Relaxed structures from a DFT study of interstitial O in a stack of monoclinic HfO2(001) between TiN(111) electrodes

They can include metastable forms and reference structures, such as a clean host or a free molecule. Learned potentials proposed many of the starting structures, and made any amorphous part.

A periodic cell (Hf72N60O144Ti80, net moment 0.7 μB), relaxed in HSE06:
356
Lattice="15.3412 0 0 0 10.3626 0 -0.6477 1.15 25.4566" pbc="T T T"
Ti 14.098 2.779 0.05
Ti 6.426 5.379 0.038
Ti 4.82 7.98 0.036
Ti 14.082 7.974 0.006
Ti 0.282 0.219 0.129
Ti 6.436 0.175 0.112
Ti 1.728 2.719 0.136
Ti 4.856 2.699 0.104
Ti 7.945 2.763 0.109
Ti 9.398 5.333 0.127
Ti 0.234 5.411 0.115
Ti 7.874 7.962 0.099
Ti 9.393 0.096 0.155
Ti 1.74 7.941 0.162
N 11.027 1.02 1.134
N 6.397 3.634 1.149
N 12.543 3.651 1.145
N 4.843 6.197 1.144
N 11.016 6.194 1.108
N 12.526 8.83 1.126
N 1.852 1.006 1.171
N 4.836 1.012 1.182
N 7.923 1.024 1.238
N 14.071 1.048 1.161
N 0.259 3.617 1.182
N 3.326 3.591 1.155
N 9.495 3.6 1.173
N 1.825 6.189 1.152
N 7.923 6.21 1.183
N 14.031 6.24 1.168
N 0.225 8.804 1.183
N 3.311 8.78 1.195
N 6.393 8.769 1.193
N 9.469 8.754 1.183
Ti 9.437 1.913 2.337
Ti 12.556 1.879 2.276
Ti 1.829 4.483 2.324
Ti 4.833 4.457 2.29
Ti 11.041 4.482 2.318
Ti 14.051 4.483 2.319
Ti 3.332 7.034 2.327
Ti 9.45 7.078 2.316
Ti 12.516 7.058 2.25
Ti 4.855 9.648 2.325
Ti 11.02 9.661 2.333
Ti 14.047 9.661 2.312
Ti 3.31 1.83 2.357
Ti 0.273 1.873 2.385
Ti 6.431 1.894 2.376
Ti 7.903 4.494 2.37
Ti 6.412 7.032 2.35
Ti 0.243 7.086 2.398
Ti 1.803 9.652 2.357
Ti 7.938 9.656 2.396
N 12.527 0.178 3.549
N 12.524 5.36 3.547
N 9.486 0.163 3.592
N 1.795 2.731 3.603
N 4.854 2.741 3.576
N 7.943 2.763 3.601
N 11.015 2.767 3.562
N 14.051 2.764 3.563
N 0.266 5.335 3.578
N 3.324 5.332 3.585
N 6.388 5.336 3.573
N 9.474 5.336 3.582
N 1.793 7.91 3.614
N 4.854 7.91 3.583
N 7.945 7.918 3.59
N 11.005 7.935 3.557
N 14.045 7.942 3.56
N 0.262 10.5 3.597
N 3.319 10.5 3.606
N 6.386 10.522 3.587
Ti 4.868 0.967 4.826
Ti 14.063 1.045 4.805
Ti 7.935 1.06 4.807
Ti 11.002 1.069 4.818
Ti 0.281 3.646 4.798
Ti 3.329 3.602 4.811
Ti 6.383 3.605 4.816
Ti 9.454 3.613 4.84
Ti 12.541 3.591 4.824
Ti 4.878 6.139 4.798
Ti 1.764 6.158 4.845
Ti 7.948 6.247 4.824
Ti 11.003 6.242 4.827
Ti 14.033 6.196 4.777
Ti 0.268 8.811 4.839
Ti 6.399 8.79 4.808
Ti 9.463 8.783 4.848
Ti 12.551 8.771 4.802
Ti 1.772 1.008 4.855
Ti 3.296 8.764 4.85
N 0.249 1.848 6.005
N 3.33 1.838 6.017
N 6.398 1.869 5.983
N 9.502 1.9 5.972
N 12.477 1.934 6.005
N 1.803 4.425 6.001
N 4.838 4.489 5.975
N 7.91 4.469 6.01
N 11.011 4.499 5.996
N 14.077 4.474 5.966
N 0.251 7.042 6.013
N 3.334 7.039 6.016
N 6.405 7.035 5.981
N 9.519 7.074 5.978
N 12.473 7.107 6.001
N 1.812 9.595 6.043
N 4.845 9.663 5.974
N 7.935 9.656 6
N 11.006 9.681 5.986
N 14.049 9.667 5.964
Ti 4.916 2.779 7.035
Ti 12.636 5.384 7.038
Ti 14.038 7.901 7.042
Ti 4.976 7.985 7.045
Ti 12.6 10.572 7.024
Ti 1.771 2.721 7.092
Ti 7.953 2.673 7.123
Ti 14.068 2.707 7.054
Ti 0.245 5.251 7.102
Ti 3.317 5.283 7.122
Ti 6.394 5.27 7.074
Ti 9.45 5.397 7.073
Ti 7.971 7.862 7.115
Ti 0.236 10.377 7.111
Ti 6.428 10.464 7.064
Ti 9.457 10.59 7.075
Ti 10.997 2.852 7.231
Ti 11.008 8.037 7.236
Ti 3.357 10.437 7.183
Ti 1.786 7.854 7.31
O 13.928 1.065 8.387
O 3.349 3.371 8.372
O 6.309 3.578 8.408
O 13.987 6.272 8.379
O 3.639 8.705 8.372
O -0.011 8.8 8.376
O 6.423 8.793 8.352
O 7.952 0.89 8.523
O 0.421 3.449 8.534
O 7.916 6.071 8.515
O 11.208 2.886 9.234
O 11.213 8.045 9.25
O 1.817 7.577 9.39
Hf 4.219 1.742 9.637
Hf 3.943 6.926 9.564
Hf 9.532 7.043 9.642
Hf 9.542 1.885 9.657
Hf 2.115 4.404 9.8
Hf -0.22 7.249 9.782
Hf 14.976 2.006 9.866
Hf 12.238 4.472 9.886
Hf 2.171 9.594 9.865
Hf 12.254 9.621 9.889
Hf 7.285 9.727 9.94
Hf 7.183 4.59 9.953
O 5.606 0.493 10.316
O 5.477 5.696 10.309
O 0.507 5.484 10.417
O 10.64 5.558 10.407
O 0.581 10.728 10.434
O 10.679 10.751 10.405
O 13.758 3.359 10.836
O 13.823 8.532 10.83
O 8.684 3.356 10.879
O 8.744 8.521 10.889
O 3.519 3.266 10.961
O 3.61 8.483 11.056
O 3.185 0.695 11.185
O 8.316 0.779 11.215
O 13.507 0.808 11.181
O 3.067 5.819 11.218
O 13.446 5.946 11.207
O 8.273 5.964 11.213
O 0.975 3.164 11.383
O 6.277 3.571 11.583
O 1.04 8.532 11.615
O 6.347 8.774 11.609
O 11.435 3.606 11.8
O 11.485 8.806 11.804
Hf 4.684 4.806 12.119
Hf 14.906 4.769 12.118
Hf 9.826 4.799 12.19
Hf 4.719 9.942 12.152
Hf 14.939 9.935 12.162
Hf 9.85 9.98 12.195
Hf 7.543 2.239 12.548
Hf 12.675 2.21 12.549
Hf 2.43 2.182 12.554
Hf 2.425 7.386 12.584
Hf 7.549 7.416 12.566
Hf 12.69 7.375 12.55
O 5.952 1.015 12.944
O 5.936 6.202 12.944
O 0.862 0.924 12.999
O 11.052 1.043 12.962
O 0.843 6.129 12.992
O 11.037 6.231 12.954
O 4.002 3.312 13.52
O 9.119 3.302 13.535
O 14.249 3.271 13.491
O 9.123 8.486 13.547
O 14.247 8.452 13.525
O 3.951 8.507 13.587
O 13.81 0.629 13.819
O 3.579 0.67 13.79
O 8.69 0.667 13.806
O 3.593 5.849 13.802
O 8.683 5.848 13.812
O 13.818 5.808 13.815
O 1.604 3.027 14.278
O 6.743 3.006 14.334
O 6.732 8.188 14.346
O 11.934 2.905 14.448
O 11.93 8.08 14.451
Hf 0.003 1.75 14.761
Hf 5.122 1.774 14.762
Hf 10.248 1.767 14.785
Hf 0.019 6.94 14.765
Hf 10.25 6.949 14.788
Hf 5.123 6.95 14.783
Hf 2.89 4.368 15.178
Hf 8.007 4.371 15.197
Hf 13.132 4.358 15.21
Hf 2.869 9.518 15.18
Hf 13.13 9.528 15.212
Hf 8.009 9.557 15.201
O 11.445 5.483 15.54
O 11.445 10.66 15.534
O 1.269 5.575 15.584
O 6.371 5.566 15.582
O 1.252 10.714 15.559
O 6.369 10.744 15.573
O 14.694 3.247 16.147
O 4.451 3.261 16.141
O 9.57 3.261 16.16
O 4.45 8.434 16.162
O 9.575 8.44 16.172
O 14.706 8.429 16.157
O 4.015 5.895 16.438
O 9.116 5.91 16.428
O 4.015 11.09 16.422
O 9.116 11.09 16.41
O 14.247 11.086 16.437
O 14.24 5.905 16.451
O 2.1 3.61 16.986
O 7.199 3.597 16.99
O 2.09 8.773 16.978
O 7.211 8.784 17.009
O 12.384 3.684 17.097
O 12.39 8.863 17.098
Hf 0.468 4.812 17.408
Hf 5.569 4.789 17.404
Hf 10.685 4.801 17.401
Hf 0.457 9.982 17.408
Hf 5.56 9.971 17.395
Hf 10.68 9.972 17.39
Hf 3.328 2.205 17.814
Hf 8.446 2.206 17.815
Hf 13.59 2.211 17.835
Hf 3.328 7.381 17.829
Hf 8.456 7.389 17.834
Hf 13.585 7.39 17.854
O 11.878 1.096 18.119
O 11.872 6.292 18.137
O 1.683 1.034 18.18
O 6.821 0.984 18.232
O 1.692 6.208 18.214
O 6.823 6.172 18.239
O -0.199 3.335 18.778
O 4.887 3.317 18.775
O 9.999 3.309 18.772
O -0.199 8.514 18.805
O 4.887 8.499 18.782
O 10.006 8.501 18.796
O 9.558 5.842 19.039
O 4.453 11.042 19.05
O 9.542 11.012 19.004
O 4.459 5.861 19.079
O 14.69 5.864 19.073
O 14.685 11.033 19.07
O 2.538 2.955 19.637
O 7.627 2.978 19.606
O 7.645 8.145 19.65
O 12.857 2.853 19.73
O 2.533 8.136 19.651
O 12.844 8.05 19.759
Hf 11.152 1.729 19.987
Hf 6.022 1.76 20.029
Hf 6.038 6.932 20.047
Hf 11.144 6.926 20.025
Hf 0.889 1.785 20.062
Hf 0.88 6.974 20.079
Hf 3.726 4.38 20.442
Hf 8.906 4.357 20.441
Hf 3.732 9.57 20.43
Hf 8.894 9.581 20.438
Hf 14.022 4.377 20.455
Hf 14.022 9.565 20.489
O 12.338 5.49 20.715
O 12.334 10.65 20.734
O 2.113 5.576 20.843
O 2.115 10.742 20.81
O 7.287 5.58 20.966
O 7.26 10.755 20.966
O 10.542 3.293 21.324
O 0.205 3.234 21.427
O 5.288 3.225 21.391
O 5.318 8.416 21.388
O 10.468 8.464 21.396
O 0.188 8.404 21.485
O 9.957 11.069 21.557
O 4.922 5.836 21.738
O -0.263 5.865 21.736
O 9.961 5.883 21.657
O -0.262 11.049 21.718
O 4.894 11.05 21.677
O 8.097 3.462 22.168
O 2.927 3.651 22.237
O 8.024 8.694 22.281
O 2.988 8.868 22.271
O 13.257 3.812 22.353
O 13.262 9.045 22.466
Hf 6.438 4.583 22.625
Hf 6.36 9.837 22.643
Hf 1.289 4.77 22.725
Hf 11.538 4.777 22.699
Hf 11.459 9.94 22.709
Hf 1.323 9.945 22.762
Hf 14.047 2.042 22.896
Hf 14.071 7.268 22.942
Hf 4.021 2.143 22.977
Hf 9.677 2.305 22.954
Hf 4.11 7.33 22.954
Hf 9.443 7.461 22.951
O 12.121 1.462 23.149
O 12.157 6.625 23.2
O 2.257 1.252 23.357
O 2.489 6.277 23.351
O 5.649 3.129 24.094
O 5.708 8.325 24.106
O -0.135 3.068 24.235
O 7.305 5.607 24.192
O 4.482 10.834 24.315
O 7.223 10.775 24.255
O 10.109 10.955 24.254
O 8.708 2.961 24.552
Ti 11.933 1.302 25.279
Ti 11.932 6.493 25.292
Ti 2.655 1.196 25.385
Ti 10.393 3.901 25.422
Ti 2.644 6.427 25.35
Ti 10.346 9.118 25.413
